Relaxed structures: Pm-3m AuZn(110) on P21/c La2Si2O7(011)

6 cells of AuZn(110) on 1 of La2Si2O7(011), with [1-11] along [100]; the film is strained by +2.6% and −0.3% in the plane and −1.0% along its normal. The learned potential PET-MAD placed the film on the substrate, for up to three pairs of terminations. DFT then relaxed up to 6 Å on each side of the interface, with the rest of the substrate held and the rest of the film rigid, and the same atoms of each slab alone.

The interface (36 Au, 24 La, 84 O, 24 Si and 36 Zn atoms), relaxed in r2SCAN+rVV10:
204
Lattice="5.4243 0 0 -0.0936 15.7818 0 0 0 48" pbc="T T F"
La 4.159 8.813 6.755
La 4.361 2.788 6.96
O 2.598 10.458 6.972
O 1.254 2.454 7.188
O -0.059 10.707 7.331
O 0.51 7.665 7.414
O 4.003 0.796 7.573
La 3.93 12.674 7.964
Si 1.398 10.665 8.065
O 2.923 4.249 8.159
O 0.158 4.462 8.231
O 3.037 7.548 8.279
Si 1.486 3.535 8.363
O 5.3 14.545 8.639
Si 1.482 7.847 8.705
O 1.75 12.05 8.797
Si 4.056 15.571 8.821
O 2.789 14.564 8.954
O 1.398 9.43 9.134
La 4.201 5.778 9.606
O 1.453 2.929 9.906
O 0.997 6.945 9.938
O 4.534 12.316 10.051
O 4.272 0.711 10.169
La 1.281 13.653 10.545
O 3.96 10.018 11.125
Si 1.524 3.777 11.293
O 2.748 4.847 11.291
O 3.736 7.356 11.378
Si 4.138 11.605 11.438
O 0.158 4.639 11.572
Si 4.211 0.273 11.72
Si 3.972 8.756 12.115
O 2.79 12.223 12.104
O -0.082 15.005 12.069
O 2.753 15.262 12.146
La 1.401 6.818 12.27
O -0.044 11.924 12.434
O 1.871 2.879 12.584
O 4.497 1.539 12.675
O 5.337 8.669 13.01
O 2.748 8.839 13.218
La 4.075 3.812 13.409
La 1.358 0.878 13.568
La 4.066 13.662 13.842
La 1.349 10.728 14.001
O 2.677 5.701 14.193
O 0.087 5.87 14.4
O 0.927 13.001 14.735
O 3.553 11.661 14.827
O 0.044 2.616 14.976
La 4.023 7.722 15.141
O 2.634 2.317 15.307
Si 1.452 5.784 15.296
O 2.578 15.059 15.265
O -0.011 15.317 15.341
Si 1.214 14.267 15.69
O 5.299 9.881 15.798
Si 1.278 2.92 15.988
O 1.738 7.153 16.096
Si 3.943 10.743 16.092
O 2.71 9.691 16.201
O 1.448 4.509 16.297
La 4.108 0.986 16.781
O 0.888 2.108 17.324
O 1.217 13.835 17.253
O 4.537 7.585 17.367
O 4.113 11.64 17.438
La 1.317 8.707 17.909
O 3.976 5.184 18.393
O 2.715 0.002 18.489
O 3.686 2.54 18.595
Si 1.388 14.732 18.599
Si 4.147 6.773 18.702
O 0.031 15.594 18.893
Si 4.117 11.208 19.001
O 5.342 10.158 19.349
Si 3.973 3.909 19.395
O 2.79 7.377 19.384
O 2.753 10.415 19.426
La 1.401 1.971 19.55
O 5.38 7.077 19.714
O 1.778 13.814 19.864
O 4.404 12.474 19.955
O 5.337 3.823 20.29
O 2.748 3.993 20.498
La 3.982 14.747 20.689
La 1.264 11.813 20.848
La 4.066 8.816 21.122
La 1.349 5.881 21.281
O 2.677 0.854 21.473
O 0.087 1.024 21.68
O 0.927 8.154 22.015
O 3.553 6.814 22.107
O -0.049 13.551 22.256
La 4.023 2.875 22.421
O 2.578 10.213 22.545
Si 1.448 0.934 22.552
O -0.005 10.466 22.627
O 2.546 13.268 22.578
Si 1.216 9.417 22.98
O 5.278 5.039 23.103
O 1.694 2.328 23.306
Si 1.197 13.881 23.25
O 2.684 4.836 23.417
Si 3.913 5.895 23.374
O 1.36 15.469 23.569
La 4.06 11.892 24.123
O 1.162 8.986 24.561
O 0.83 13.143 24.625
O 4.414 2.781 24.713
O 4.01 6.793 24.74
La 1.279 3.778 25.113
O 3.938 0.342 25.651
O 2.558 10.926 25.746
Si 1.245 9.994 25.852
Si 4.067 1.936 26.036
O 0.018 11.025 26.017
O 3.643 13.499 25.954
Si 4.004 6.13 26.234
O 2.631 5.319 26.427
O 5.369 5.304 26.416
O 2.618 2.338 26.646
Si 4.108 14.871 26.646
La 1.461 12.857 26.768
O 5.28 2.155 27.081
O 1.242 9.082 27.216
O 0.226 14.899 27.157
O 4.013 7.286 27.395
La 1.29 6.831 27.522
O 3.117 15.038 27.974
La 1.455 0.99 28.094
Zn 0.598 9.842 28.939
Zn 4.02 7.428 29.383
Zn 3.633 14.306 29.746
Au 4.893 11.998 29.815
Au 3.356 9.783 29.933
Zn 2.136 12.018 30.196
Au 0.905 14.288 30.379
Zn 2.505 5.438 30.454
Au 5.195 5.457 30.451
Au 1.364 7.871 30.499
Au 3.017 2.901 30.65
Zn 0.303 2.936 30.742
Au 4.614 0.66 31.042
Zn 1.843 0.846 31.598
Zn 2.244 9.609 32.361
Zn 3.922 11.973 32.357
Au 4.988 9.506 32.465
Au 2.982 14.507 32.499
Zn 4.053 4.322 32.614
Au 1.349 4.361 32.689
Zn 0.26 6.923 32.654
Au 3.045 6.966 32.678
Au 1.181 12.089 32.679
Zn 0.186 14.749 32.805
Au 1.47 0.56 34.436
Zn 4.142 0.385 34.551
Zn 0.272 2.853 34.571
Au 3.063 2.91 34.638
Zn 4.075 8.235 34.702
Au 1.356 8.267 34.689
Zn 0.255 10.79 34.735
Au 2.986 10.807 34.682
Au 4.614 13.319 34.681
Au 4.936 5.518 34.778
Zn 2.224 5.577 34.793
Zn 1.908 13.628 34.764
Zn 2.33 1.518 36.86
Au 5.043 1.518 36.86
Au 1.411 4.148 36.86
Zn 4.123 4.148 36.86
Zn 0.491 6.778 36.86
Au 3.203 6.778 36.86
Zn 2.284 9.409 36.86
Au 4.996 9.409 36.86
Au 1.364 12.039 36.86
Zn 4.076 12.039 36.86
Zn 0.444 14.669 36.86
Au 3.157 14.669 36.86
Au 1.436 0.205 39.015
Zn 4.146 0.203 39.047
Zn 0.514 2.833 39.047
Au 3.228 2.835 39.015
Zn 2.306 5.463 39.047
Au 5.021 5.465 39.015
Au 1.389 8.096 39.015
Zn 4.099 8.094 39.047
Zn 0.467 10.724 39.047
Au 3.182 10.726 39.015
Zn 2.259 13.354 39.047
Au 4.974 13.356 39.015
Au 5.045 1.515 41.196
Au 1.413 4.145 41.196
Au 3.205 6.776 41.196
Au 4.998 9.406 41.196
Au 1.366 12.036 41.196
Au 3.158 14.666 41.196
Zn 2.332 1.516 41.279
Zn 4.125 4.146 41.279
Zn 0.493 6.777 41.279
Zn 2.285 9.407 41.279
Zn 4.078 12.037 41.279
Zn 0.446 14.668 41.279

The strained slab of Pm-3m AuZn(110) alone (36 Au and 36 Zn atoms), relaxed in r2SCAN+rVV10:
72
Lattice="5.4243 0 0 -0.0936 15.7818 0 0 0 25.6" pbc="T T F"
Zn 4.089 0.218 7.303
Zn 0.46 2.843 7.296
Zn 2.237 5.482 7.295
Zn 4.032 8.108 7.3
Zn 0.409 10.73 7.3
Zn 2.19 13.371 7.297
Au 1.377 0.22 7.364
Au 3.176 2.86 7.371
Au 4.949 5.462 7.369
Au 1.32 8.101 7.36
Au 3.123 10.749 7.371
Au 4.905 13.359 7.371
Zn 2.268 1.535 9.505
Zn 4.061 4.165 9.527
Zn 0.421 6.793 9.504
Zn 2.214 9.422 9.501
Zn 4.013 12.052 9.52
Zn 0.372 14.693 9.505
Au 4.982 1.536 9.577
Au 1.351 4.164 9.574
Au 3.134 6.791 9.576
Au 4.93 9.418 9.577
Au 1.3 12.052 9.578
Au 3.086 14.677 9.571
Au 1.366 0.22 11.7
Zn 4.077 0.217 11.73
Au 3.156 2.839 11.703
Zn 0.444 2.855 11.735
Zn 2.244 5.478 11.736
Au 4.958 5.487 11.704
Au 1.314 8.108 11.699
Zn 4.023 8.114 11.734
Zn 0.392 10.744 11.734
Au 3.105 10.736 11.702
Zn 2.193 13.374 11.734
Au 4.909 13.374 11.702
Zn 2.27 1.529 13.886
Au 4.982 1.529 13.886
Au 1.35 4.16 13.886
Zn 4.062 4.16 13.886
Zn 0.43 6.79 13.886
Au 3.143 6.79 13.886
Zn 2.223 9.42 13.886
Au 4.935 9.42 13.886
Au 1.303 12.05 13.886
Zn 4.016 12.05 13.886
Zn 0.384 14.681 13.886
Au 3.096 14.681 13.886
Au 1.375 0.216 16.041
Au 3.168 2.847 16.041
Au 4.96 5.477 16.041
Au 1.328 8.107 16.041
Au 3.121 10.737 16.041
Au 4.913 13.368 16.041
Zn 4.085 0.214 16.073
Zn 0.453 2.845 16.073
Zn 2.246 5.475 16.073
Zn 4.038 8.105 16.073
Zn 0.406 10.736 16.073
Zn 2.199 13.366 16.073
Au 4.984 1.526 18.222
Au 1.352 4.157 18.222
Au 3.145 6.787 18.222
Au 4.937 9.417 18.222
Au 1.305 12.048 18.222
Au 3.098 14.678 18.222
Zn 2.271 1.527 18.305
Zn 4.064 4.158 18.305
Zn 0.432 6.788 18.305
Zn 2.224 9.418 18.305
Zn 4.017 12.049 18.305
Zn 0.385 14.679 18.305
